Relaxed crystal structures

Sr2BiCl (R-3m), relaxed in r2SCAN+rVV10:
{"group": "R-3m", "cell": {"a": 4.822, "c": 20.623}, "sites": [["Sr", "6c", 0, 0, 0.2507], ["Bi", "3a", 0, 0, 0], ["Cl", "3b", 0, 0, 0.5]]}

Ca2BiCl (R-3m), relaxed in r2SCANh:
{"group": "R-3m", "cell": {"a": 4.589, "c": 20.427}, "sites": [["Ca", "6c", 0, 0, 0.2545], ["Bi", "3a", 0, 0, 0], ["Cl", "3b", 0, 0, 0.5]]}
